Relaxed structures from a DFT study of these cases:
- the reaction C3H9Si* + H2 → C3H10Si + H* at a full inhibitor layer of hexamethyldisilazane (bound by SiMe3(NHSiMe3) + H* → SiC3H9* + SiC3H11N; 2.8 per nm²) on amorphous SiO2 with 4.1 OH per nm²
- H2 adsorbed on a full inhibitor layer of hexamethyldisilazane (bound by SiMe3(NHSiMe3) + H* → SiC3H9* + SiC3H11N; 2.8 per nm²) on amorphous SiO2 with 4.1 OH per nm²

They can include metastable forms and reference structures, such as a clean host or a free molecule. Learned potentials proposed many of the starting structures, and made any amorphous part.

A slab (C12H44O60Si33), relaxed in r2SCAN+rVV10 with the first 34 atoms held:
149
Lattice="12.0481 0 0 -0.1842 12.0409 0 0 0 30" pbc="T T F"
H 6.495 8.504 6
H 1.397 2.37 6.221
H 5.891 4.253 6.189
H 11.44 11.547 6.235
O 0.269 11.591 6.618
O 0.771 2.226 6.933
O 8.161 3.645 7.092
H 10.633 4.226 7.212
Si 6.606 3.958 7.436
Si 6.571 8.685 7.449
Si 0.771 0.764 7.654
O 7.192 10.182 7.744
H 2.94 4.14 7.884
Si 9.444 3.98 8.027
O 5.941 2.668 8.148
O 7.549 7.546 8.092
O 5.076 8.57 8.086
O 2.237 0.405 8.21
O 6.488 5.182 8.481
O 9.145 0.083 8.704
O 11.695 0.874 8.784
O 9.067 5.368 8.81
O 3.884 10.753 8.875
O 9.703 2.679 8.951
Si 7.654 6.183 8.968
Si 7.948 10.878 9.001
Si 3.326 0.06 9.346
Si 10.2 1.178 9.301
Si 4.285 9.267 9.312
O 8.806 9.659 9.647
O 2.968 8.441 9.835
O 6.863 11.426 10.101
O 5.329 9.28 10.562
O 2.308 11.819 10.685
Si 3.007 4.299 9.329
O 3.023 5.896 9.454
O 4.472 1.162 9.663
Si 5.357 2.518 9.658
O 4.371 3.741 9.989
O 1.793 3.607 10.153
O 7.299 6.458 10.515
Si 2.856 7.018 10.572
O 6.545 2.646 10.761
O 10.333 1.097 10.909
Si 9.212 9.49 11.213
O 1.414 6.772 11.276
O 10.684 10.049 11.502
O 11.747 3.25 11.582
O 4.145 7.029 11.574
Si 1.315 3.316 11.678
O 9.022 7.971 11.705
Si 7.109 11.478 11.718
O 9.048 3.176 11.769
Si 10.454 2.355 11.94
Si 7.689 7.08 11.941
Si 4.982 8.394 11.913
Si 7.598 2.466 11.975
Si 2.001 0.298 12.127
O 7.89 0.881 12.074
O 8.2 10.373 12.096
O 2 1.931 12.213
O 0.306 11.867 12.373
O 6.422 7.961 12.524
O 1.728 4.573 12.648
Si 1.183 6.113 12.749
Si 11.393 10.659 12.822
O 5.906 11.215 12.774
O 4.004 9.236 12.879
O 8.01 5.954 13.037
O 2.748 11.598 13.23
O 10.69 1.847 13.446
O 7.056 2.874 13.448
O 11.728 6.094 13.357
O 0.234 9.414 13.351
O 1.94 7.206 13.701
Si 3.359 10.272 13.943
O 10.34 11.303 13.898
Si 1.138 8.492 14.335
Si 5.916 11.324 14.417
Si 10.194 0.752 14.53
Si 8.338 6.148 14.626
H 6.654 7.591 14.738
O 6.069 0.847 14.803
O 8.64 1.133 14.822
Si 7.244 1.949 14.784
H 4.146 3.064 14.783
H 4.873 4.676 14.765
O 9.719 6.996 14.757
Si 11.256 6.535 14.873
O 2.283 9.492 14.872
H 1.924 0.739 15.035
O 4.51 10.741 14.951
O 7.101 10.521 15.142
O 7.097 6.953 15.308
C 4.412 3.921 15.408
O 8.649 4.785 15.395
O 0.091 7.83 15.371
H 1.413 2.33 15.587
H 7.969 4.175 15.733
H 3.483 4.341 15.8
O 10.934 0.888 15.941
C 1.667 1.321 15.922
O 11.533 5.351 15.911
O 6.996 2.886 16.083
H -0.091 10.229 16.089
H 9.696 9.524 16.175
H 2.568 1.381 16.534
Si 0.244 0.546 16.832
Si 5.56 3.438 16.789
H 8.737 8.191 16.808
Si 7.408 10.261 16.774
C 8.95 9.251 16.924
H 5.716 8.46 16.988
C 0.226 10.744 16.994
H 1.256 10.45 17.205
H 4.698 1.161 17.293
H 6.437 5.712 17.26
H 8.778 0.334 17.358
H 1.546 3.672 17.415
H 7.034 0.544 17.507
H 10.198 3.136 17.464
C 5.947 9.382 17.526
H 5.053 10.007 17.531
Si 11.607 5.186 17.563
H 1.998 5.36 17.667
C 7.668 11.882 17.658
C 6.037 4.885 17.848
H 11.643 10.372 17.804
C 4.857 2.084 17.854
H 9.286 4.561 17.948
H 9.391 9.409 17.911
C 1.282 4.583 17.953
C 10.236 4.039 18.077
H 0.077 7.559 18.095
H 10.39 7.26 18.169
H 3.894 2.404 18.264
H 5.159 5.254 18.385
C 11.368 6.833 18.398
C 0.043 1.213 18.556
H 0.108 2.295 18.631
H 6.781 4.593 18.594
H 6.177 9.109 18.56
H 5.516 1.864 18.697
H 7.728 11.679 18.732
H 11.131 0.901 18.975
H 1.41 4.395 19.022
H 10.322 3.742 19.125
H 0.83 0.784 19.183
H 11.429 6.709 19.483

A slab (C12H46O60Si33), relaxed in r2SCAN+rVV10 with the first 34 atoms held:
151
Lattice="12.0481 0 0 -0.1842 12.0409 0 0 0 30" pbc="T T F"
H 6.495 8.504 6
H 1.397 2.37 6.221
H 5.891 4.253 6.189
H 11.44 11.547 6.235
O 0.269 11.591 6.618
O 0.771 2.226 6.933
O 8.161 3.645 7.092
H 10.633 4.226 7.212
Si 6.606 3.958 7.436
Si 6.571 8.685 7.449
Si 0.771 0.764 7.654
O 7.192 10.182 7.744
H 2.94 4.14 7.884
Si 9.444 3.98 8.027
O 5.941 2.668 8.148
O 7.549 7.546 8.092
O 5.076 8.57 8.086
O 2.237 0.405 8.21
O 6.488 5.182 8.481
O 9.145 0.083 8.704
O 11.695 0.874 8.784
O 9.067 5.368 8.81
O 3.884 10.753 8.875
O 9.703 2.679 8.951
Si 7.654 6.183 8.968
Si 7.948 10.878 9.001
Si 3.326 0.06 9.346
Si 10.2 1.178 9.301
Si 4.285 9.267 9.312
O 8.806 9.659 9.647
O 2.968 8.441 9.835
O 6.863 11.426 10.101
O 5.329 9.28 10.562
O 2.308 11.819 10.685
Si 3.004 4.294 9.329
O 3 5.889 9.472
O 4.471 1.162 9.663
Si 5.357 2.518 9.661
O 4.372 3.744 9.989
O 1.791 3.581 10.136
O 7.291 6.458 10.512
Si 2.844 7.024 10.579
O 6.535 2.637 10.778
O 10.333 1.095 10.908
Si 9.218 9.483 11.21
O 1.398 6.807 11.284
O 10.69 10.039 11.5
O 11.742 3.258 11.573
O 4.136 7.033 11.578
Si 1.311 3.317 11.665
O 9.02 7.964 11.698
Si 7.115 11.466 11.721
O 9.042 3.174 11.759
Si 10.451 2.359 11.93
Si 7.683 7.079 11.937
Si 4.974 8.398 11.914
Si 7.599 2.455 11.984
Si 1.998 0.299 12.126
O 7.891 0.87 12.083
O 8.211 10.368 12.096
O 1.991 1.932 12.213
O 0.307 11.859 12.371
O 6.418 7.965 12.52
O 1.736 4.592 12.606
Si 1.173 6.121 12.746
Si 11.396 10.65 12.822
O 5.927 11.182 12.791
O 3.993 9.237 12.884
O 8 5.952 13.033
O 2.745 11.602 13.229
O 10.686 1.851 13.433
O 11.72 6.087 13.361
O 0.226 9.401 13.357
O 7.089 2.85 13.472
O 1.934 7.201 13.711
Si 3.346 10.275 13.947
O 10.351 11.3 13.902
Si 1.129 8.485 14.346
Si 5.931 11.283 14.434
Si 10.247 0.755 14.535
Si 8.305 6.176 14.624
H 4.788 4.52 14.739
O 9.694 7.018 14.745
H 6.627 7.628 14.68
O 6.132 0.803 14.824
Si 7.29 1.922 14.806
H 4.129 2.88 14.811
H 1.226 3.101 14.775
O 8.7 1.128 14.878
H 0.491 3.157 14.874
Si 11.226 6.534 14.871
O 2.265 9.499 14.883
O 4.501 10.743 14.949
H 1.947 0.47 15.216
O 7.074 10.442 15.194
O 7.044 6.983 15.263
C 4.368 3.764 15.408
O 8.6 4.831 15.428
O 0.082 7.812 15.377
H 7.924 4.2 15.733
H 3.43 4.161 15.806
O 11.087 0.918 15.89
O 11.457 5.345 15.91
O 7.009 2.864 16.095
H 11.481 10.044 16.141
C 1.876 0.661 16.287
H 2.174 1.698 16.449
H 9.398 8.963 16.434
H 2.61 0.019 16.782
Si 5.548 3.363 16.789
Si 7.277 10.2 16.849
Si 0.172 0.293 16.934
H 5.29 8.738 17.05
C 11.775 10.504 17.083
H 6.304 5.691 17.188
H 8.17 7.927 17.16
C 8.59 8.932 17.164
H 8.974 0.076 17.345
H 4.78 1.067 17.302
H 1.447 3.584 17.339
H 10.206 3.021 17.397
H 0.64 10.007 17.422
H 7.292 0.578 17.485
Si 11.541 5.109 17.549
H 1.942 5.259 17.597
C 5.669 9.612 17.586
H 4.89 10.376 17.575
C 7.797 11.794 17.665
C 5.957 4.861 17.806
H 10.989 10.279 17.806
C 4.914 1.989 17.87
H 9.235 4.395 17.916
C 1.22 4.494 17.897
C 10.206 3.909 18.031
H 10.303 7.146 18.21
H -0.013 7.466 18.158
H 9.018 9.121 18.152
H 3.944 2.264 18.293
H 5.064 5.195 18.342
C 11.284 6.724 18.437
C 11.987 1.04 18.62
H 6.724 4.635 18.551
H 5.841 9.315 18.624
H 5.596 1.789 18.701
H 0.171 2.103 18.659
H 7.833 11.628 18.747
H 10.965 0.902 18.98
H 1.374 4.29 18.96
H 10.308 3.59 19.071
H 0.608 0.526 19.317
H 11.338 6.575 19.519

A slab (C12H46O60Si33), relaxed in r2SCAN+rVV10 with the first 34 atoms held:
151
Lattice="12.0481 0 0 -0.1842 12.0409 0 0 0 30" pbc="T T F"
H 6.495 8.504 6
H 1.397 2.37 6.221
H 5.891 4.253 6.189
H 11.44 11.547 6.235
O 0.269 11.591 6.618
O 0.771 2.226 6.933
O 8.161 3.645 7.092
H 10.633 4.226 7.212
Si 6.606 3.958 7.436
Si 6.571 8.685 7.449
Si 0.771 0.764 7.654
O 7.192 10.182 7.744
H 2.94 4.14 7.884
Si 9.444 3.98 8.027
O 5.941 2.668 8.148
O 7.549 7.546 8.092
O 5.076 8.57 8.086
O 2.237 0.405 8.21
O 6.488 5.182 8.481
O 9.145 0.083 8.704
O 11.695 0.874 8.784
O 9.067 5.368 8.81
O 3.884 10.753 8.875
O 9.703 2.679 8.951
Si 7.654 6.183 8.968
Si 7.948 10.878 9.001
Si 3.326 0.06 9.346
Si 10.2 1.178 9.301
Si 4.285 9.267 9.312
O 8.806 9.659 9.647
O 2.968 8.441 9.835
O 6.863 11.426 10.101
O 5.329 9.28 10.562
O 2.308 11.819 10.685
Si 3.007 4.299 9.329
O 3.021 5.895 9.456
O 4.472 1.162 9.663
Si 5.357 2.518 9.658
O 4.372 3.742 9.989
O 1.793 3.605 10.152
O 7.297 6.459 10.514
Si 2.855 7.019 10.573
O 6.545 2.646 10.761
O 10.334 1.097 10.909
Si 9.211 9.49 11.214
O 1.413 6.772 11.278
O 10.683 10.047 11.505
O 11.748 3.251 11.583
O 4.144 7.03 11.575
Si 1.315 3.314 11.677
O 9.021 7.971 11.704
Si 7.109 11.48 11.718
O 9.048 3.178 11.769
Si 10.454 2.356 11.94
Si 7.688 7.08 11.941
Si 4.982 8.394 11.913
Si 7.599 2.467 11.975
Si 2 0.296 12.127
O 7.892 0.882 12.073
O 8.197 10.372 12.097
O 1.998 1.929 12.213
O 0.306 11.863 12.373
O 6.422 7.96 12.524
O 1.733 4.571 12.646
Si 1.186 6.11 12.751
Si 11.392 10.657 12.824
O 5.904 11.222 12.773
O 4.006 9.239 12.878
O 8.008 5.953 13.035
O 2.746 11.598 13.232
O 10.69 1.847 13.446
O 7.056 2.876 13.448
O 11.734 6.087 13.364
O 0.232 9.412 13.358
O 1.943 7.204 13.701
Si 3.36 10.272 13.943
O 10.339 11.305 13.898
Si 1.14 8.489 14.337
Si 5.914 11.331 14.416
Si 10.192 0.753 14.53
Si 8.343 6.145 14.623
H 6.658 7.588 14.747
O 6.066 0.853 14.805
O 8.639 1.135 14.822
Si 7.243 1.952 14.785
H 4.149 3.118 14.788
H 4.891 4.724 14.788
O 9.722 6.995 14.751
Si 11.257 6.533 14.878
O 2.287 9.488 14.872
H 1.922 0.819 15.01
O 4.509 10.745 14.952
O 7.101 10.528 15.136
O 7.104 6.947 15.311
C 4.425 3.965 15.422
O 8.657 4.78 15.386
O 0.097 7.826 15.376
H 1.378 2.393 15.584
H 7.977 4.173 15.728
H 3.5 4.389 15.823
O 10.933 0.889 15.941
C 1.657 1.385 15.905
O 11.521 5.352 15.923
O 6.997 2.89 16.083
H 9.713 9.62 16.104
H -0.044 10.252 16.067
H 2.559 1.458 16.513
H 8.828 8.24 16.74
Si 0.257 0.569 16.818
Si 5.57 3.455 16.796
Si 7.425 10.262 16.764
C 9.003 9.306 16.871
H 5.784 8.412 16.977
C 0.277 10.77 16.969
H 1.316 10.495 17.164
H 4.675 1.186 17.283
H 6.492 5.706 17.288
H 8.729 0.369 17.359
H 10.205 3.1 17.443
H 1.545 3.721 17.445
H 6.979 0.514 17.533
C 5.988 9.341 17.512
H 5.077 9.943 17.511
Si 11.568 5.18 17.574
H 1.951 5.416 17.725
C 7.64 11.881 17.663
H 9.467 9.464 17.847
H 11.713 10.387 17.788
C 4.847 2.103 17.851
H 9.257 4.502 17.927
C 6.066 4.886 17.868
C 1.25 4.619 17.99
C 10.217 3.999 18.062
H -0.066 7.58 18.097
H 10.265 7.191 18.225
H 3.889 2.433 18.262
H 5.189 5.273 18.394
C 11.271 6.815 18.418
H 6.217 9.078 18.549
C 0.059 1.215 18.551
H 0.114 2.296 18.639
H 6.792 4.574 18.622
H 5.502 1.867 18.693
H 7.722 11.665 18.734
H 11.151 0.888 18.97
H 10.298 3.698 19.109
H 1.365 4.421 19.059
H 0.852 0.785 19.169
H 11.374 6.688 19.5
H 10.704 9.464 20.146
H 10.557 10.136 20.424

A slab (C12H44O60Si33), relaxed in r2SCAN+rVV10 with the first 34 atoms held:
149
Lattice="12.0481 0 0 -0.1842 12.0409 0 0 0 30" pbc="T T F"
H 6.495 8.504 6
H 1.397 2.37 6.221
H 5.891 4.253 6.189
H 11.44 11.547 6.235
O 0.269 11.591 6.618
O 0.771 2.226 6.933
O 8.161 3.645 7.092
H 10.633 4.226 7.212
Si 6.606 3.958 7.436
Si 6.571 8.685 7.449
Si 0.771 0.764 7.654
O 7.192 10.182 7.744
H 2.94 4.14 7.884
Si 9.444 3.98 8.027
O 5.941 2.668 8.148
O 7.549 7.546 8.092
O 5.076 8.57 8.086
O 2.237 0.405 8.21
O 6.488 5.182 8.481
O 9.145 0.083 8.704
O 11.695 0.874 8.784
O 9.067 5.368 8.81
O 3.884 10.753 8.875
O 9.703 2.679 8.951
Si 7.654 6.183 8.968
Si 7.948 10.878 9.001
Si 3.326 0.06 9.346
Si 10.2 1.178 9.301
Si 4.285 9.267 9.312
O 8.806 9.659 9.647
O 2.968 8.441 9.835
O 6.863 11.426 10.101
O 5.329 9.28 10.562
O 2.308 11.819 10.685
Si 3.006 4.301 9.327
O 3.005 5.896 9.463
O 4.468 1.165 9.662
Si 5.352 2.521 9.654
O 4.373 3.749 9.987
O 1.798 3.589 10.141
O 7.298 6.453 10.516
Si 2.841 7.021 10.579
O 6.543 2.648 10.749
O 10.333 1.102 10.909
Si 9.211 9.497 11.218
O 1.397 6.769 11.284
O 10.682 10.042 11.542
O 11.748 3.26 11.558
O 4.133 7.032 11.579
O 9.043 3.196 11.737
Si 1.316 3.307 11.665
O 9.019 7.976 11.697
Si 7.11 11.49 11.718
Si 10.448 2.377 11.918
Si 7.688 7.084 11.937
Si 4.981 8.392 11.909
Si 7.599 2.479 11.957
Si 2 0.285 12.134
O 7.895 0.895 12.068
O 8.195 10.38 12.097
O 1.993 1.921 12.21
O 0.304 11.861 12.382
O 6.421 7.961 12.518
O 1.734 4.562 12.634
Si 1.178 6.096 12.758
O 5.905 11.24 12.774
O 4.019 9.252 12.869
Si 11.381 10.67 12.861
O 8.018 5.973 13.045
O 2.731 11.589 13.255
O 10.672 1.895 13.432
O 7.052 2.905 13.422
O 11.743 6.045 13.42
O 0.219 9.435 13.429
O 1.934 7.197 13.694
O 10.327 11.359 13.909
Si 3.373 10.264 13.951
Si 1.147 8.478 14.359
Si 5.915 11.361 14.417
Si 10.174 0.813 14.524
H 4.179 3.494 14.622
Si 8.349 6.207 14.627
H 5.11 4.994 14.717
H 6.69 7.689 14.741
O 6.041 0.89 14.783
O 8.617 1.181 14.82
Si 7.216 1.991 14.767
H 1.553 2.104 14.755
O 9.737 7.046 14.753
Si 11.256 6.532 14.918
O 2.341 9.425 14.873
O 4.523 10.749 14.955
O 7.121 10.593 15.139
C 4.525 4.278 15.301
O 7.126 7.038 15.302
H 0.991 11.3 15.32
O 8.637 4.85 15.413
O 0.128 7.801 15.416
H 0.719 3.361 15.667
H 7.95 4.223 15.702
H 3.64 4.801 15.674
C 1.301 2.441 15.765
O 10.916 1 15.93
O 6.952 2.95 16.047
O 11.423 5.362 15.998
H 9.454 8.912 16.178
H 2.241 2.68 16.264
H 9.988 10.575 16.415
C 0.992 11.511 16.387
Si 0.361 1.104 16.649
Si 5.533 3.595 16.706
H 2.033 11.493 16.717
C 9.307 9.806 16.783
Si 7.559 10.407 16.752
H 0.464 10.694 16.885
H 4.359 1.419 16.99
H 6.309 8.275 17.084
H 10.084 2.994 17.333
H 8.405 0.706 17.361
H 6.641 5.71 17.377
H 6.664 0.459 17.557
C 4.625 2.261 17.634
Si 11.161 5.233 17.639
C 6.356 9.248 17.572
H 5.351 9.68 17.578
C 7.458 12.03 17.666
H 9.452 7.017 17.835
H 9.595 9.575 17.811
H 8.947 4.23 17.853
C 6.078 4.923 17.882
C 9.96 3.855 17.992
H 1.308 4.108 17.999
H 3.703 2.673 18.054
H 11.072 7.678 18.088
H 1.418 5.856 18.212
H 5.202 5.392 18.34
C 10.428 6.818 18.285
C 0.794 4.979 18.407
C 0.165 1.357 18.482
H 5.221 1.885 18.468
H 6.655 9.09 18.613
H 6.693 4.512 18.685
H 7.599 11.827 18.732
H 11.924 2.359 18.784
H 11.47 0.656 18.872
H 1.119 1.122 18.963
H 10.05 3.511 19.026
H 10.282 6.746 19.366
H 0.725 4.853 19.49

A slab (C9H36O60Si32), relaxed in r2SCAN+rVV10 with the first 34 atoms held:
137
Lattice="12.0481 0 0 -0.1842 12.0409 0 0 0 30" pbc="T T F"
H 6.495 8.504 6
H 1.397 2.37 6.221
H 5.891 4.253 6.189
H 11.44 11.547 6.235
O 0.269 11.591 6.618
O 0.771 2.226 6.933
O 8.161 3.645 7.092
H 10.633 4.226 7.212
Si 6.606 3.958 7.436
Si 6.571 8.685 7.449
Si 0.771 0.764 7.654
O 7.192 10.182 7.744
H 2.94 4.14 7.884
Si 9.444 3.98 8.027
O 5.941 2.668 8.148
O 7.549 7.546 8.092
O 5.076 8.57 8.086
O 2.237 0.405 8.21
O 6.488 5.182 8.481
O 9.145 0.083 8.704
O 11.695 0.874 8.784
O 9.067 5.368 8.81
O 3.884 10.753 8.875
O 9.703 2.679 8.951
Si 7.654 6.183 8.968
Si 7.948 10.878 9.001
Si 3.326 0.06 9.346
Si 10.2 1.178 9.301
Si 4.285 9.267 9.312
O 8.806 9.659 9.647
O 2.968 8.441 9.835
O 6.863 11.426 10.101
O 5.329 9.28 10.562
O 2.308 11.819 10.685
Si 3.011 4.302 9.328
O 3.034 5.898 9.455
O 4.471 1.161 9.66
Si 5.355 2.515 9.656
O 4.373 3.741 9.989
O 1.795 3.615 10.153
O 7.301 6.45 10.52
Si 2.862 7.02 10.571
O 6.539 2.632 10.762
O 10.331 1.095 10.907
Si 9.218 9.479 11.208
O 1.418 6.781 11.269
O 10.699 10.02 11.478
O 11.74 3.265 11.563
O 4.144 7.036 11.582
O 9.039 3.182 11.737
Si 1.307 3.324 11.674
O 9.017 7.964 11.708
Si 7.116 11.47 11.718
Si 10.447 2.369 11.916
Si 4.975 8.405 11.92
Si 7.6 2.461 11.967
Si 7.682 7.076 11.95
Si 1.999 0.299 12.131
O 7.889 0.875 12.089
O 8.213 10.37 12.089
O 1.982 1.934 12.21
O 0.307 11.851 12.361
O 6.416 7.963 12.528
O 1.714 4.583 12.646
Si 1.182 6.129 12.741
Si 11.389 10.645 12.802
O 5.915 11.186 12.77
O 3.987 9.247 12.88
O 8.003 5.959 13.062
O 2.744 11.619 13.249
O 11.717 6.131 13.325
O 10.667 1.865 13.423
O 7.08 2.882 13.444
O 0.212 9.404 13.366
O 1.933 7.216 13.705
O 10.296 11.3 13.826
Si 3.35 10.284 13.954
Si 1.128 8.499 14.351
Si 5.928 11.307 14.413
Si 10.197 0.735 14.478
H 4.223 3.397 14.509
H 5.133 4.908 14.619
Si 8.339 6.156 14.65
O 6.092 0.837 14.767
Si 7.251 1.951 14.777
O 9.727 6.989 14.779
H 6.681 7.634 14.774
O 8.673 1.173 14.872
Si 11.267 6.533 14.855
O 2.266 9.51 14.883
O 4.521 10.732 14.952
O 7.119 10.522 15.143
C 4.537 4.192 15.191
O 7.116 6.981 15.333
O 8.633 4.799 15.446
O 0.096 7.817 15.394
H 3.634 4.711 15.528
H 7.933 4.186 15.738
O 11.092 0.727 15.823
O 11.557 5.299 15.834
O 6.949 2.892 16.062
H 9.319 8.698 16.308
H 10.961 1.446 16.448
H 9.95 10.339 16.467
Si 5.482 3.515 16.643
H 4.344 1.318 16.814
Si 7.502 10.312 16.77
C 9.218 9.631 16.861
H 6.193 8.217 17.099
H 10.171 3.116 17.266
H 8.418 0.587 17.376
H 6.493 5.657 17.357
H 6.667 0.412 17.546
C 4.517 2.164 17.481
H 11.9 2.663 17.486
H 1.985 4.688 17.516
Si 11.602 5.096 17.478
H 5.234 9.654 17.487
C 6.228 9.205 17.554
C 7.439 11.944 17.676
H 3.54 2.555 17.782
C 11.097 3.333 17.809
H 1.632 6.395 17.802
C 5.972 4.835 17.851
H 9.413 6.156 17.932
H 9.474 9.439 17.906
C 1.31 5.376 18.031
H 10.729 7.328 18.061
H 5.087 5.252 18.338
C 10.437 6.299 18.285
H 5.016 1.801 18.382
H 6.621 4.428 18.63
H 6.464 9.076 18.614
H 7.558 11.745 18.745
H 10.92 3.146 18.87
H 1.428 5.218 19.106
H 10.442 6.18 19.371
